Relaxed structures from a DFT study of the I2 stacking fault on (0001) in a random wurtzite Zn0.833Cd0.167O alloy

They can include metastable forms and reference structures, such as a clean host or a free molecule. Learned potentials proposed many of the starting structures, and made any amorphous part.

The alloy (Cd12O72Zn60), relaxed in r2SCAN:
144
Lattice="9.8887 -5.7093 0 0 11.4185 0 0 1.9031 15.9007" pbc="T T T"
Zn 6.642 -1.936 0.328
Zn 9.825 -1.87 0.316
Cd 1.618 0.872 0.318
Zn 5.017 0.936 0.301
Zn 8.281 0.936 0.299
Zn 9.879 3.75 0.312
Cd 3.332 3.878 0.308
Zn 6.66 3.855 0.283
Zn 4.972 6.732 0.306
Zn 8.196 6.671 0.321
Zn 3.268 9.427 0.313
Zn 1.622 6.712 0.364
O 4.801 1.05 2.242
O 6.76 -1.983 2.288
O 8.415 0.851 2.275
O 0.06 3.786 2.309
O 9.879 3.764 2.297
O 6.582 4.029 2.258
O 4.93 6.734 2.288
O 8.266 6.697 2.315
O 3.1 9.41 2.273
O 1.654 6.636 2.354
O 1.637 0.916 2.499
O 3.29 3.841 2.51
Cd 4.919 -1 2.935
Cd 6.645 1.95 2.917
Zn 8.293 4.802 2.867
Zn 4.926 4.862 2.949
Zn 6.6 7.587 2.945
Zn 8.32 -1 2.958
Zn 0.011 1.923 2.958
Zn 3.251 1.93 3.028
Zn 1.626 4.766 3.012
Zn 0.042 7.606 2.987
Zn 3.276 7.584 2.969
Zn 1.592 10.431 3.011
O 8.377 4.686 4.813
O 8.225 -1.017 4.946
O 0.154 1.977 4.923
O 4.824 4.895 4.921
O 3.261 7.668 4.949
O 6.437 7.683 4.91
O 3.341 1.901 5.011
O 9.871 1.882 4.996
O 1.63 4.777 5.024
O 1.668 10.485 4.99
O 4.908 -0.961 5.124
O 6.587 1.7 5.076
Zn 3.3 3.806 5.547
Zn 6.562 -1.896 5.623
Zn 9.879 -1.9 5.582
Zn 8.26 0.852 5.61
Zn 1.696 0.964 5.61
Cd 6.572 3.801 5.625
Zn 1.667 6.685 5.558
Zn 4.867 6.732 5.632
Cd 8.245 6.694 5.641
Zn 0.047 9.512 5.576
Zn 3.264 9.523 5.644
Zn 4.909 0.913 5.703
O 9.715 -2.023 7.548
O 3.519 3.706 7.524
O 9.88 4.048 7.539
O 1.797 6.75 7.521
O 6.49 -1.982 7.607
O 8.13 0.801 7.586
O 1.658 1.033 7.615
O 4.936 6.649 7.626
O 3.262 9.583 7.622
O 4.944 0.924 7.685
O 6.674 3.755 7.798
O 8.178 6.661 7.818
Zn 8.129 -1.069 8.215
Cd 9.853 1.977 8.224
Cd 1.673 4.675 8.161
Zn 5.022 4.754 8.248
Zn 3.349 7.707 8.23
Zn 1.653 10.56 8.239
Zn 9.868 -3.848 8.291
Zn 4.922 -0.962 8.261
Zn 6.59 1.838 8.281
Zn 3.33 1.891 8.272
Zn 6.53 7.6 8.337
Zn 8.247 4.777 8.377
O 8.08 -1.12 10.184
O 5.094 4.693 10.222
O 3.287 7.864 10.205
O 1.621 10.552 10.228
O 9.848 -3.855 10.277
O 4.928 -0.911 10.259
O 6.663 1.84 10.275
O 3.329 1.898 10.282
O 1.676 4.561 10.344
O 6.518 7.579 10.327
O 8.241 4.747 10.353
O 0.002 7.785 10.404
Zn 5.023 2.816 10.82
Zn 8.199 -2.948 10.914
Zn 3.284 -0.003 10.868
Zn 6.585 -0.039 10.884
Cd 9.802 -0.031 10.94
Zn 1.62 2.7 10.923
Zn 9.868 5.691 10.932
Cd 3.358 5.815 10.9
Zn 1.652 8.703 10.938
Zn 4.959 8.65 10.929
Zn 8.192 2.879 11.002
Zn 6.623 5.699 10.961
O 3.172 -0.095 12.846
O 5.136 2.925 12.788
O 8.227 -2.903 12.905
O 6.778 -0.092 12.855
O 1.461 2.706 12.912
O 9.814 5.649 12.913
O 1.625 8.614 12.923
O 4.963 8.65 12.914
O 8.243 2.842 12.99
O 6.607 5.738 12.955
O 0.03 5.692 13.121
O 3.309 5.983 13.097
Cd 3.258 3.83 13.396
Zn 1.571 0.828 13.525
Zn 6.64 -1.925 13.559
Zn 9.816 -1.933 13.587
Cd 4.968 0.903 13.576
Zn 8.269 0.957 13.607
Zn 9.876 3.792 13.584
Zn 6.653 3.86 13.606
Zn 8.257 6.658 13.584
Zn 1.591 6.772 13.633
Zn 5.039 6.782 13.574
Zn 3.278 9.478 13.57
O 6.601 -1.882 15.543
O 3.432 3.726 15.549
O 5.14 6.799 15.533
O 1.641 12.146 15.484
O 9.743 -1.827 15.558
O 8.194 0.976 15.579
O 6.646 3.838 15.614
O 9.881 3.795 15.567
O 8.308 6.69 15.576
O 1.49 6.773 15.6
O 3.292 9.456 15.557
O 4.946 0.895 15.779

The alloy (Cd12O72Zn60), relaxed in r2SCAN:
144
Lattice="9.8887 -5.7093 0 0 11.4185 0 1.6481 -0.9515 15.9074" pbc="T T T"
Zn 6.646 -1.935 0.324
Zn 9.832 -1.87 0.307
Cd 1.624 0.879 0.341
Zn 5.014 0.936 0.307
Zn 8.282 0.934 0.294
Zn 9.881 3.758 0.302
Cd 3.329 3.871 0.323
Zn 6.65 3.858 0.275
Zn 4.97 6.732 0.303
Zn 8.199 6.673 0.321
Zn 3.263 9.435 0.303
Zn 1.622 6.71 0.351
O 4.8 1.047 2.25
O 8.268 -4.724 2.318
O 6.763 -1.979 2.283
O 9.954 -1.924 2.299
O 8.413 0.848 2.269
O 9.878 3.767 2.288
O 6.575 4.032 2.252
O 1.654 6.632 2.341
O 4.931 6.732 2.287
O 3.098 9.415 2.263
O 1.64 0.912 2.519
O 3.29 3.839 2.519
Cd 4.919 -1.009 2.938
Cd 6.648 1.956 2.913
Zn 8.289 4.793 2.866
Zn 6.6 7.593 2.937
Zn 9.899 -3.782 2.957
Zn 8.325 -1.002 2.956
Zn 3.255 1.932 3.043
Zn 9.931 1.897 2.97
Zn 1.625 4.768 3.013
Zn 4.926 4.863 2.96
Zn 3.272 7.587 2.954
Zn 1.589 10.419 3.019
O 8.367 4.661 4.813
O 6.439 -3.715 4.901
O 10.041 -3.729 4.921
O 8.238 -1.019 4.942
O 4.819 4.896 4.932
O 3.257 7.676 4.929
O 1.663 -0.96 4.999
O 3.341 1.903 5.028
O 9.871 1.881 4.973
O 1.629 4.781 5.02
O 4.911 -0.977 5.129
O 6.593 1.712 5.074
Zn 1.664 6.693 5.542
Cd 8.236 -4.736 5.6
Zn 6.58 -1.884 5.641
Zn 9.888 -1.9 5.596
Zn 1.689 0.943 5.582
Zn 8.271 0.853 5.594
Zn 3.289 3.814 5.566
Zn 9.924 3.782 5.595
Zn 4.864 6.75 5.607
Zn 4.921 0.902 5.679
Cd 6.56 3.805 5.662
Zn 3.267 9.512 5.67
O 1.792 6.782 7.493
O 9.749 -2.034 7.564
O 6.549 -1.942 7.632
O 8.142 0.803 7.563
O 1.639 0.974 7.581
O 3.48 3.714 7.554
O 9.846 4.005 7.563
O 4.942 6.7 7.591
O 3.278 -1.851 7.655
O 4.962 0.905 7.656
O 6.598 3.777 7.846
O 8.156 6.629 7.773
Zn 9.854 -3.893 8.237
Zn 1.636 -0.901 8.241
Zn 3.317 1.845 8.184
Zn 6.597 1.833 8.249
Cd 1.66 4.736 8.209
Zn 4.959 4.829 8.25
Zn 4.944 -0.966 8.274
Zn 8.194 -1.041 8.259
Cd 9.852 1.94 8.287
Zn 6.548 7.62 8.308
Zn 3.344 7.681 8.265
Zn 8.214 4.765 8.388
O 9.763 -3.957 10.205
O 8.314 -1.017 10.248
O 3.321 1.717 10.159
O 6.767 1.799 10.226
O 4.92 5.018 10.224
O 3.268 7.701 10.247
O 1.592 10.425 10.234
O 6.569 -3.756 10.296
O 4.977 -0.964 10.285
O 8.19 4.721 10.372
O 1.647 4.934 10.388
O 9.876 1.902 10.466
Zn 6.673 -0.066 10.835
Cd 5.004 2.933 10.828
Zn 8.25 -2.897 10.884
Zn 3.261 -0.119 10.851
Cd 1.617 2.825 10.932
Zn 9.862 5.633 10.934
Zn 6.604 5.789 10.934
Zn 1.633 8.571 10.946
Zn 4.923 8.569 10.899
Zn 9.842 0.009 11.015
Zn 8.242 2.844 11.013
Zn 3.287 5.852 10.954
O 3.112 -0.122 12.848
O 6.792 0.056 12.799
O 8.434 -2.95 12.857
O 9.881 5.662 12.922
O 3.267 5.765 12.935
O 6.606 5.797 12.923
O 1.579 8.524 12.929
O 4.816 8.481 12.871
O 9.896 -0.021 13.003
O 8.24 2.881 13
O 4.95 3.118 13.034
O 1.693 2.834 13.111
Cd 4.915 0.973 13.392
Zn 3.22 9.432 13.521
Zn 8.287 -4.784 13.564
Cd 6.628 -1.963 13.59
Zn 9.931 -1.907 13.606
Zn 1.586 0.921 13.587
Zn 8.305 0.997 13.62
Zn 9.897 3.804 13.596
Zn 3.255 3.916 13.625
Zn 6.658 3.925 13.576
Zn 4.922 6.631 13.576
Zn 1.633 6.662 13.587
O 5.08 0.871 15.547
O 6.771 3.943 15.536
O 3.288 9.311 15.481
O 8.25 -4.738 15.55
O 11.4 -4.685 15.558
O 9.849 -1.882 15.579
O 8.292 0.981 15.628
O 9.951 3.837 15.588
O 3.147 3.915 15.591
O 4.94 6.607 15.563
O 1.641 6.655 15.572
O 6.596 -1.959 15.79

The alloy (Cd12O72Zn60), relaxed in r2SCAN:
144
Lattice="9.8887 -5.7093 0 0 11.4185 0 -1.6481 -0.9515 15.9068" pbc="T T T"
Zn 8.198 -4.742 0.331
Zn 6.649 -1.928 0.331
Zn 9.818 -1.87 0.318
Cd 1.609 0.877 0.334
Zn 5.025 0.94 0.309
Zn 8.273 0.933 0.293
Cd 3.333 3.88 0.301
Zn 6.655 3.85 0.271
Zn 4.969 6.732 0.299
Zn 3.263 9.431 0.303
Zn -0.014 9.467 0.305
Zn 1.616 6.709 0.356
O 4.809 1.046 2.249
O 6.579 4.031 2.244
O 8.27 -4.723 2.329
O 3.1 -2.007 2.263
O 6.766 -1.979 2.291
O 8.411 0.847 2.267
O 0.058 3.784 2.307
O 1.65 6.633 2.346
O 4.931 6.73 2.282
O -0.012 9.476 2.292
O 1.639 0.911 2.515
O 3.286 3.839 2.502
Zn 6.595 -3.828 2.941
Cd 4.917 -1.008 2.94
Cd 6.651 1.96 2.915
Zn 8.289 4.793 2.87
Zn 4.925 4.857 2.944
Zn 1.593 -0.999 3.015
Zn 8.324 -0.998 2.968
Zn 0.016 1.927 2.968
Zn 3.258 1.932 3.027
Zn 1.625 4.765 3.01
Zn 0.039 7.607 2.974
Zn 3.275 7.584 2.952
O 8.366 4.655 4.819
O 6.431 -3.732 4.909
O 0.167 1.984 4.935
O 4.819 4.881 4.913
O 3.262 7.667 4.927
O 1.674 -0.959 4.995
O 8.239 -1.012 4.955
O 3.349 1.9 5.011
O 1.625 4.78 5.02
O -0.024 7.595 4.978
O 4.914 -0.983 5.133
O 6.585 1.714 5.066
Zn 1.662 6.695 5.532
Cd 8.246 -4.737 5.59
Zn 6.583 -1.895 5.632
Zn 1.709 0.942 5.588
Zn 8.257 0.867 5.603
Zn -0.003 3.813 5.611
Zn 3.289 3.808 5.552
Zn 4.854 6.72 5.613
Zn 0.047 9.501 5.594
Zn 3.271 -1.917 5.67
Zn 4.922 0.9 5.68
Cd 6.554 3.801 5.669
O 3.47 3.715 7.535
O 1.786 6.799 7.483
O 6.566 -1.974 7.623
O 8.104 0.849 7.572
O 1.688 0.978 7.587
O -0.155 3.693 7.588
O 4.917 6.625 7.599
O -0.006 9.747 7.562
O 3.292 -1.875 7.656
O 4.966 0.892 7.655
O 8.194 -4.772 7.767
O 6.609 3.778 7.846
Zn 4.966 -0.987 8.246
Zn 0.01 1.82 8.225
Zn 3.352 1.867 8.207
Cd 1.663 4.752 8.184
Zn 6.53 -3.848 8.252
Zn 8.17 -0.997 8.252
Zn 1.675 -0.893 8.262
Zn 6.558 1.85 8.315
Zn 4.952 4.762 8.316
Cd -0.045 7.671 8.251
Zn 3.35 7.661 8.274
Zn 8.228 4.776 8.356
O 6.425 -3.949 10.216
O 5.016 -1.004 10.242
O 8.246 -0.798 10.228
O 0.055 1.707 10.197
O 3.457 1.832 10.186
O 1.684 -0.957 10.273
O 6.583 1.885 10.308
O 4.87 4.743 10.309
O 8.191 4.717 10.331
O 3.281 7.669 10.264
O 1.626 5.006 10.359
O -0.043 7.701 10.427
Zn 3.382 -0.039 10.806
Zn 4.937 -2.867 10.898
Cd 8.204 -2.886 10.879
Zn -0.02 -0.125 10.897
Zn 6.576 0.01 10.939
Cd 1.716 2.913 10.918
Zn 4.976 2.853 10.927
Zn 6.538 5.64 10.932
Zn 1.647 8.577 10.919
Zn 8.166 2.85 10.978
Zn -0.051 5.814 10.981
Zn 3.319 5.813 10.953
O 3.498 0.071 12.773
O 5.127 -2.934 12.865
O -0.183 -0.13 12.888
O 6.612 -0.017 12.936
O 4.955 2.888 12.928
O 6.568 5.674 12.922
O 3.316 5.806 12.939
O 1.535 8.485 12.895
O 8.14 2.809 12.956
O -0.049 5.745 12.96
O 8.28 -2.873 13.068
O 1.66 3.104 13.111
Cd 1.625 0.951 13.421
Zn -0.087 9.409 13.523
Zn 8.168 -4.78 13.578
Cd 3.333 -1.935 13.604
Zn 6.638 -1.895 13.584
Zn 8.214 0.947 13.6
Zn 5.024 1.007 13.573
Zn 6.583 3.821 13.601
Zn -0.056 3.899 13.643
Zn 3.386 3.927 13.566
Zn 1.615 6.622 13.573
Zn 4.988 6.656 13.579
O 3.49 3.944 15.526
O -0.012 9.304 15.486
O 8.094 -4.678 15.552
O 6.55 -1.877 15.56
O 1.783 0.864 15.571
O 8.225 0.943 15.579
O 4.999 0.982 15.589
O 6.651 3.843 15.589
O -0.164 3.911 15.605
O 1.638 6.601 15.565
O 4.955 6.687 15.562
O 3.301 -1.956 15.801

The alloy (Cd12O72Zn60), relaxed in r2SCAN:
144
Lattice="9.8887 -5.7093 0 0 11.4185 0 1.6481 0.9515 15.9052" pbc="T T T"
Zn 6.652 -1.93 0.325
Zn 9.827 -1.857 0.334
Cd 1.629 0.881 0.316
Zn 5.034 0.933 0.316
Zn 8.279 0.947 0.303
Zn 9.872 3.772 0.291
Cd 3.318 3.869 0.345
Zn 6.636 3.872 0.256
Zn 4.938 6.7 0.292
Zn 8.187 6.684 0.347
Zn 3.252 9.427 0.289
Zn 1.61 6.694 0.356
O 6.569 4.04 2.235
O 3.093 9.408 2.249
O 6.762 -1.976 2.289
O 9.951 -1.913 2.321
O 8.407 0.854 2.275
O 4.803 1.046 2.256
O 9.875 3.77 2.278
O 1.648 6.622 2.347
O 4.921 6.718 2.276
O 8.266 6.698 2.341
O 1.638 0.917 2.503
O 3.284 3.838 2.536
Cd 4.909 -1.012 2.936
Cd 6.645 1.967 2.914
Zn 8.285 4.793 2.861
Zn 3.271 7.583 2.945
Zn 6.585 7.592 2.928
Zn 9.903 -3.779 2.962
Zn 8.317 -0.993 2.969
Zn 3.254 1.923 3.045
Zn 9.928 1.901 2.964
Zn 1.622 4.765 3.044
Zn 4.926 4.859 2.968
Zn 1.59 10.424 3
O 8.377 4.661 4.808
O 10.051 -3.72 4.931
O 4.828 4.885 4.937
O 3.27 7.664 4.918
O 6.433 7.69 4.895
O 8.233 -1.008 4.957
O 3.345 1.897 5.03
O 9.867 1.879 4.967
O 1.677 10.46 4.977
O 4.905 -0.979 5.13
O 6.586 1.707 5.07
O 1.628 4.772 5.055
Zn 1.666 6.703 5.526
Zn 6.574 -1.895 5.624
Zn 9.868 -1.9 5.621
Zn 1.693 0.936 5.585
Zn 8.263 0.867 5.612
Zn 3.305 3.802 5.57
Zn 9.944 3.785 5.575
Zn 4.867 6.736 5.623
Cd 8.241 6.685 5.59
Zn 4.922 0.898 5.693
Cd 6.575 3.796 5.658
Zn 3.263 9.498 5.665
O 9.907 4.01 7.534
O 1.805 6.805 7.472
O 6.537 -1.972 7.608
O 9.698 -2.007 7.604
O 8.122 0.85 7.585
O 1.654 0.97 7.579
O 3.515 3.708 7.564
O 4.964 6.656 7.609
O 3.274 9.526 7.647
O 4.96 0.896 7.676
O 6.672 3.77 7.833
O 8.201 6.651 7.767
Cd 1.666 4.742 8.106
Zn 4.935 -0.999 8.235
Zn 3.316 1.845 8.201
Zn 9.89 -3.874 8.252
Zn 8.121 -0.996 8.264
Zn 6.571 1.85 8.305
Cd 9.872 1.954 8.274
Zn 5.025 4.782 8.269
Zn 8.29 4.779 8.337
Zn 3.367 7.645 8.281
Zn 6.57 7.599 8.305
Zn 1.67 10.517 8.267
O 9.917 -3.961 10.223
O 4.918 -1.032 10.22
O 8.014 -0.829 10.238
O 3.272 1.736 10.174
O 5.119 4.845 10.241
O 6.556 1.91 10.305
O 8.331 4.753 10.302
O 1.601 4.974 10.263
O 3.333 7.603 10.266
O 6.615 7.597 10.286
O 1.666 10.422 10.261
O 9.867 1.961 10.45
Zn 4.935 0.856 10.786
Zn 6.692 3.816 10.849
Zn 6.522 -1.946 10.908
Cd 9.791 -1.9 10.917
Zn 1.656 0.881 10.914
Cd 3.313 3.797 10.868
Zn 8.246 6.636 10.897
Zn 4.97 6.683 10.93
Zn 3.296 9.489 10.887
Zn 8.208 1.011 10.954
Zn 9.93 3.852 11.006
Zn 1.663 6.778 10.974
O 4.794 0.811 12.75
O 6.805 3.912 12.84
O 6.555 -2.119 12.882
O 1.635 0.996 12.913
O 8.348 1.065 12.937
O 4.924 6.594 12.923
O 8.299 6.685 12.888
O 3.291 9.446 12.876
O 3.104 3.899 13.049
O 9.964 3.885 12.989
O 1.636 6.721 12.952
O 9.803 -1.856 13.1
Cd 4.987 2.871 13.405
Zn 3.214 -0.081 13.477
Zn 6.647 5.768 13.493
Zn 8.214 -2.902 13.612
Cd 6.599 -0.06 13.598
Zn 9.921 0.051 13.597
Zn 1.545 2.866 13.624
Zn 8.341 2.929 13.6
Zn 3.238 5.773 13.598
Zn 9.905 5.768 13.585
Zn 4.887 8.482 13.558
Zn 1.662 8.584 13.598
O 3.281 11.215 15.449
O 6.743 5.824 15.469
O 8.219 -2.846 15.596
O 11.389 -2.772 15.601
O 9.857 0.037 15.582
O 5.101 2.777 15.563
O 8.298 2.895 15.617
O 3.145 5.807 15.571
O 9.938 5.761 15.583
O 4.916 8.5 15.551
O 1.642 8.564 15.58
O 6.592 -0.058 15.803

The alloy (Cd12O72Zn60), relaxed in r2SCAN:
144
Lattice="9.8887 -5.7093 0 0 11.4185 0 -1.6481 0.9515 15.9024" pbc="T T T"
Zn 6.648 -1.925 0.31
Zn 9.826 -1.858 0.321
Cd 1.586 0.901 0.334
Zn 5.017 0.94 0.315
Zn 8.299 0.919 0.298
Zn 6.641 3.857 0.271
Zn 4.958 6.73 0.308
Zn 8.176 6.672 0.324
Zn -0.017 9.471 0.29
Zn 3.25 9.451 0.299
Cd 3.315 3.881 0.351
Zn 1.619 6.7 0.357
O 6.575 4.035 2.25
O 8.268 -4.721 2.319
O 6.769 -1.976 2.273
O 8.422 0.838 2.269
O 4.799 1.044 2.258
O 0.066 3.789 2.309
O 1.655 6.62 2.347
O 4.932 6.727 2.289
O 3.095 9.413 2.26
O -0.009 9.474 2.277
O 1.632 0.917 2.519
O 3.287 3.84 2.542
Cd 4.919 -1.013 2.933
Cd 6.653 1.951 2.893
Zn 8.292 4.795 2.854
Zn 3.274 7.586 2.948
Zn 6.598 7.596 2.931
Zn 8.323 -1.004 2.972
Zn 0.007 1.929 2.972
Zn 3.254 1.925 3.047
Zn 1.623 4.762 3.043
Zn 4.928 4.861 2.969
Zn 0.046 7.606 2.963
Zn 1.59 10.423 3.01
O 8.384 4.667 4.799
O 0.154 1.987 4.941
O 4.827 4.889 4.941
O 3.268 7.663 4.924
O 6.439 7.697 4.895
O 1.675 -0.959 4.991
O 8.233 -1.013 4.957
O 3.343 1.901 5.035
O -0.017 7.586 4.965
O 4.904 -0.975 5.122
O 6.583 1.701 5.051
O 1.63 4.768 5.054
Zn 1.668 6.696 5.532
Cd 8.233 -4.741 5.603
Zn 6.567 -1.889 5.629
Zn 1.694 0.94 5.587
Zn 8.261 0.87 5.598
Zn -0.016 3.812 5.624
Zn 3.307 3.803 5.581
Cd 6.581 3.791 5.632
Zn 4.871 6.74 5.62
Zn 0.049 9.49 5.577
Zn 4.922 0.9 5.691
Zn 3.272 9.498 5.664
O 1.802 6.787 7.481
O -0.008 9.71 7.537
O 6.514 -1.957 7.613
O 3.288 -1.897 7.647
O 8.116 0.863 7.567
O 1.656 0.97 7.589
O -0.185 3.711 7.607
O 3.522 3.705 7.579
O 4.971 6.669 7.604
O 4.96 0.9 7.673
O 6.676 3.774 7.804
O 8.182 6.644 7.778
Cd 1.678 4.732 8.145
Zn 8.11 -0.985 8.228
Zn 1.664 -0.924 8.222
Zn -0.014 1.833 8.23
Zn 3.324 1.84 8.22
Zn 5.045 4.792 8.25
Zn 4.924 -0.976 8.279
Zn 6.567 1.865 8.298
Zn 3.366 7.639 8.275
Zn 6.567 7.62 8.317
Cd -0.02 7.653 8.276
Zn 8.27 4.775 8.371
O 7.997 -0.815 10.192
O -0.006 1.737 10.197
O 3.283 1.709 10.204
O 5.178 4.893 10.215
O 1.644 10.352 10.206
O 6.625 -3.751 10.3
O 4.879 -0.968 10.275
O 6.562 1.944 10.287
O 8.309 4.745 10.347
O 1.659 4.898 10.318
O 3.326 7.577 10.258
O -0.011 7.597 10.455
Zn 1.624 0.819 10.797
Zn 6.506 -1.877 10.923
Zn 4.972 0.918 10.887
Zn 8.18 0.998 10.946
Cd -0.132 3.807 10.856
Cd 3.435 3.778 10.864
Zn 6.667 3.816 10.935
Zn 8.22 6.643 10.914
Zn 4.994 6.715 10.918
Zn 3.275 9.462 10.878
Zn 1.681 6.721 10.994
Zn 0.031 9.503 10.971
O 1.494 0.828 12.758
O 8.214 -4.712 12.918
O 6.507 -1.858 12.907
O 8.208 0.996 12.925
O 5.063 1.062 12.877
O 6.667 3.852 12.938
O 5.006 6.68 12.9
O 3.264 9.312 12.859
O 0.011 9.467 12.945
O -0.226 3.921 13.041
O 3.514 3.906 13.046
O 1.651 6.612 12.984
Cd 1.637 2.889 13.434
Zn 6.615 0.017 13.548
Zn -0.09 11.365 13.501
Zn 8.101 -2.835 13.583
Cd 3.311 -0.043 13.575
Zn 5.081 2.892 13.636
Zn 8.258 2.859 13.577
Zn 6.609 5.73 13.566
Zn -0.06 5.794 13.59
Zn 3.365 5.793 13.563
Zn 1.615 8.505 13.591
Zn 4.939 8.539 13.559
O 4.934 -2.831 15.547
O 6.559 0.02 15.533
O 3.458 5.843 15.531
O -0.021 11.235 15.47
O 8.063 -2.762 15.558
O 1.774 2.779 15.592
O 8.238 2.847 15.565
O 5.016 2.874 15.648
O 6.64 5.743 15.569
O -0.155 5.814 15.565
O 1.633 8.519 15.578
O 3.296 -0.049 15.783

The alloy (Cd12O72Zn60), relaxed in r2SCAN:
144
Lattice="9.8887 -5.7093 0 0 11.4185 0 0 -1.9031 15.9113" pbc="T T T"
Zn 8.202 -4.73 0.301
Zn 6.624 -1.94 0.319
Zn 9.806 -1.858 0.34
Cd 1.608 0.918 0.303
Zn 5.009 0.939 0.284
Zn 8.281 0.928 0.287
Zn 6.674 3.849 0.28
Cd 3.343 3.875 0.347
Zn 4.972 6.704 0.292
Zn 3.254 9.436 0.317
Zn 0 9.48 0.311
Zn 1.618 6.677 0.359
O 4.789 1.048 2.226
O 8.271 -4.717 2.301
O 3.101 -2.007 2.276
O 6.754 -1.979 2.28
O 8.409 0.842 2.263
O 0.055 3.786 2.321
O 9.882 3.77 2.293
O 6.582 4.027 2.255
O 4.935 6.717 2.278
O 1.654 6.616 2.352
O 1.633 0.918 2.491
O 3.289 3.835 2.536
Zn 6.598 -3.829 2.928
Cd 4.916 -0.999 2.943
Cd 6.639 1.944 2.899
Zn 8.294 4.803 2.856
Zn 3.278 7.578 2.948
Zn 1.593 -0.989 3.011
Zn 8.311 -1 2.966
Zn 0.009 1.923 2.969
Zn 3.25 1.922 3.041
Zn 1.623 4.758 3.036
Zn 4.931 4.856 2.965
Zn 0.04 7.604 2.955
O 8.384 4.677 4.802
O 6.437 -3.723 4.893
O 0.155 1.984 4.934
O 4.826 4.885 4.934
O 3.269 7.663 4.927
O 1.675 -0.953 4.992
O 8.23 -1.012 4.952
O 3.344 1.895 5.023
O 9.869 1.88 4.957
O 1.631 4.768 5.046
O 4.905 -0.974 5.134
O 6.582 1.699 5.057
Zn 1.661 6.696 5.525
Cd 8.234 -4.732 5.61
Zn 6.571 -1.891 5.631
Zn 9.872 -1.896 5.612
Zn 1.695 0.945 5.592
Zn 8.266 0.869 5.597
Zn 3.304 3.799 5.57
Cd 6.582 3.794 5.628
Zn 4.872 6.735 5.617
Zn 0.048 9.491 5.574
Zn 3.267 -1.919 5.667
Zn 4.919 0.902 5.7
O 9.881 4.005 7.535
O 1.788 6.79 7.474
O 6.528 -1.957 7.618
O 9.706 -1.997 7.59
O 8.134 0.859 7.564
O 1.652 0.988 7.59
O 3.513 3.693 7.562
O 4.968 6.655 7.603
O 3.278 -1.885 7.656
O 4.961 0.905 7.681
O 8.173 -4.765 7.783
O 6.672 3.775 7.8
Cd 1.679 4.731 8.136
Zn 9.867 -3.863 8.231
Zn 8.13 -0.985 8.242
Zn 1.65 -0.899 8.228
Zn 3.323 1.843 8.239
Zn 5.025 4.771 8.25
Zn 3.361 7.635 8.249
Zn 6.551 -3.8 8.325
Zn 4.933 -0.979 8.264
Zn 6.585 1.86 8.281
Cd 9.869 1.954 8.3
Zn 8.268 4.779 8.359
O 9.852 -3.951 10.195
O 1.619 -0.987 10.216
O 8.053 -0.812 10.207
O 3.294 1.7 10.222
O 5.126 4.829 10.214
O 3.326 7.587 10.23
O 6.574 -3.759 10.315
O 4.909 -0.979 10.263
O 6.615 1.923 10.267
O 8.294 4.758 10.332
O 1.668 4.914 10.299
O 0.005 7.648 10.483
Zn 3.258 -1.934 10.788
Zn 1.596 0.894 10.844
Zn 5.016 0.913 10.84
Zn 8.19 -4.766 10.9
Zn 6.546 -1.868 10.919
Cd 9.802 -1.901 10.92
Zn 6.665 3.799 10.897
Zn 4.953 6.661 10.901
Zn 8.22 1 10.985
Cd 3.38 3.757 10.954
Zn 1.692 6.734 10.981
Zn 0.023 9.558 10.995
O 3.131 -2.022 12.752
O 5.151 1.047 12.827
O 1.433 1.076 12.824
O 8.154 -4.706 12.896
O 6.691 -1.794 12.9
O 6.668 3.809 12.893
O 4.904 6.44 12.874
O 8.302 1.002 12.976
O 9.887 3.87 12.981
O 1.668 6.601 12.96
O 9.846 -1.861 13.098
O 3.297 3.707 13.143
Cd 3.284 0.062 13.357
Zn 9.782 -5.643 13.542
Zn 6.595 5.67 13.546
Zn 1.575 8.501 13.528
Cd 4.931 -2.909 13.581
Zn 8.221 -2.849 13.595
Zn 6.679 0.057 13.598
Zn 1.572 2.876 13.635
Zn 5.053 2.882 13.558
Zn 8.277 2.888 13.591
Zn 3.261 5.629 13.626
Zn 0.015 5.739 13.625
O 9.735 -5.596 15.523
O 3.435 -0.061 15.516
O 5.14 2.958 15.524
O 6.589 5.724 15.541
O 1.642 8.379 15.494
O 8.183 -2.841 15.575
O 6.649 0.027 15.613
O 1.495 2.919 15.606
O 8.308 2.895 15.59
O 0 5.709 15.611
O 3.285 5.651 15.613
O 4.934 -2.908 15.787
